Relaxed structures: Fm-3m TaN(100) on Fm-3m Co(111)

5 cells of TaN(100) on 9 of Co(111), with [001] along [1-21]; the film is strained by +1.6% and −2.3% in the plane and +0.5% along its normal. The learned potential PET-MAD placed the film on the substrate, for up to three pairs of terminations. DFT then relaxed up to 6 Å on each side of the interface, with the rest of the substrate held and the rest of the film rigid, and the same atoms of each slab alone.

The interface (54 Co, 30 N and 30 Ta atoms), relaxed in r2SCAN+rVV10:
114
Lattice="0 4.2894 0 -11.1441 -2.1447 0 0 0 38.4" pbc="T T F"
Co -9.906 -1.43 7.239
Co -7.429 -1.43 7.239
Co -8.668 0.715 7.239
Co -6.191 0.715 7.239
Co -3.715 0.715 7.239
Co -1.238 0.715 7.239
Co -4.953 2.86 7.239
Co -2.477 2.86 7.239
Co 0 2.86 7.239
Co -8.668 -0.715 9.261
Co -6.191 -0.715 9.261
Co -3.715 -0.715 9.261
Co -9.906 1.43 9.261
Co -7.429 1.43 9.261
Co -4.953 1.43 9.261
Co -2.477 1.43 9.261
Co 0 1.43 9.261
Co -1.238 3.575 9.261
Co -9.906 0 11.283
Co -7.429 0 11.283
Co -4.953 0 11.283
Co -2.477 0 11.283
Co 0 0 11.283
Co -8.668 2.145 11.283
Co -6.191 2.145 11.283
Co -3.715 2.145 11.283
Co -1.238 2.145 11.283
Co -9.903 -1.421 13.293
Co -7.427 -1.42 13.288
Co -11.141 0.723 13.297
Co -8.665 0.725 13.297
Co -6.188 0.727 13.293
Co -3.71 0.725 13.297
Co -1.234 0.723 13.297
Co -4.948 2.869 13.289
Co -2.472 2.868 13.294
Co -11.141 -0.695 15.317
Co -8.662 -0.709 15.317
Co -6.191 -0.688 15.297
Co -3.72 -0.709 15.317
Co -9.922 1.44 15.319
Co -7.425 1.448 15.31
Co -4.953 1.449 15.309
Co -2.457 1.439 15.32
Co -1.241 3.594 15.318
Co -9.889 0.029 17.299
Co -7.428 0.027 17.291
Co -4.956 0.028 17.293
Co -2.494 0.028 17.302
Co -0.023 0.03 17.332
Co -8.682 2.175 17.305
Co -6.185 2.18 17.307
Co -3.694 2.176 17.305
Co -1.212 2.175 17.333
Ta -8.463 -1.058 19.53
Ta -10.683 1.021 19.543
Ta -6.223 0.982 19.48
Ta -1.768 1.029 19.546
Ta -3.995 3.225 19.53
N -10.677 -1.107 20.12
N -6.228 -1.148 20.063
N -8.457 1.068 20.092
N -3.997 1.067 20.09
N -1.78 3.184 20.122
N -6.23 0.969 21.939
Ta -6.24 -1.175 22.138
N -8.474 -1.055 22.146
N -10.591 1.061 22.076
N -1.858 1.058 22.087
N -3.982 3.233 22.144
Ta -10.805 -1.087 22.214
Ta -8.325 1.115 22.178
Ta -4.141 1.111 22.182
Ta -1.643 3.204 22.209
Ta -6.202 1.237 24.241
N -10.445 -1.078 24.321
N -6.214 -0.769 24.258
N -8.546 0.995 24.315
N -3.882 0.985 24.317
Ta -10.832 1.064 24.345
N -1.994 3.195 24.313
Ta -8.283 -1.15 24.447
Ta -1.601 1.05 24.357
Ta -4.153 3.132 24.43
Ta -10.741 -1.078 26.427
Ta -6.284 -1.078 26.427
Ta -8.513 1.066 26.427
Ta -4.055 1.066 26.427
Ta -1.826 3.211 26.427
N -8.531 -1.077 26.641
N -10.76 1.067 26.641
N -6.302 1.067 26.641
N -1.845 1.067 26.641
N -4.073 3.212 26.641
N -10.662 -1.073 28.642
N -6.204 -1.073 28.642
N -8.433 1.071 28.642
N -3.975 1.072 28.642
N -1.746 3.216 28.642
Ta -8.433 -1.074 28.898
Ta -10.662 1.071 28.898
Ta -6.204 1.071 28.898
Ta -1.747 1.071 28.898
Ta -3.975 3.216 28.898
Ta -10.764 -1.082 30.822
Ta -6.307 -1.082 30.822
Ta -8.535 1.062 30.822
Ta -4.078 1.062 30.822
Ta -1.849 3.207 30.822
N -8.536 -1.081 31.186
N -10.765 1.063 31.186
N -6.307 1.063 31.186
N -1.849 1.063 31.186
N -4.078 3.208 31.186

The strained slab of Fm-3m TaN(100) alone (30 N and 30 Ta atoms), relaxed in r2SCAN+rVV10:
60
Lattice="0 4.2894 0 -11.1441 -2.1447 0 0 0 25.6" pbc="T T F"
N -8.219 1.101 6.831
N -6.034 -1.045 6.911
N -10.384 -1.043 6.961
N -3.718 1.099 7.209
N -1.556 3.246 7.196
Ta -8.205 -1.043 7.372
Ta -10.274 1.103 7.414
Ta -6.156 1.099 7.393
Ta -1.338 1.102 7.444
Ta -3.959 3.245 7.433
Ta -10.562 -1.048 9.34
Ta -5.903 -1.044 9.331
Ta -8.207 1.099 9.29
Ta -3.908 1.098 9.402
Ta -1.453 3.241 9.405
N -8.217 -1.046 9.496
N -10.383 1.098 9.574
N -6.064 1.1 9.582
N -1.666 1.097 9.557
N -3.64 3.242 9.567
N -10.42 -1.045 11.541
N -5.932 -1.046 11.518
N -8.172 1.101 11.487
N -3.721 1.098 11.578
N -1.449 3.243 11.585
Ta -8.139 -1.044 11.864
Ta -10.326 1.099 11.869
Ta -5.94 1.1 11.865
Ta -1.465 1.098 11.876
Ta -3.67 3.244 11.854
Ta -10.749 -1.049 13.822
Ta -6.292 -1.049 13.822
Ta -8.521 1.096 13.822
Ta -4.063 1.096 13.822
Ta -1.834 3.24 13.822
N -8.539 -1.048 14.036
N -10.768 1.097 14.036
N -6.31 1.097 14.036
N -1.853 1.097 14.036
N -4.081 3.241 14.036
N -10.67 -1.044 16.037
N -6.212 -1.044 16.037
N -8.441 1.101 16.037
N -3.983 1.101 16.037
N -1.754 3.245 16.037
Ta -8.441 -1.045 16.293
Ta -10.67 1.1 16.293
Ta -6.212 1.1 16.293
Ta -1.755 1.1 16.293
Ta -3.983 3.245 16.293
Ta -10.772 -1.053 18.217
Ta -6.315 -1.053 18.217
Ta -8.543 1.092 18.217
Ta -4.086 1.092 18.217
Ta -1.857 3.236 18.217
N -8.544 -1.052 18.582
N -10.773 1.093 18.582
N -6.315 1.093 18.582
N -1.858 1.093 18.582
N -4.086 3.237 18.582
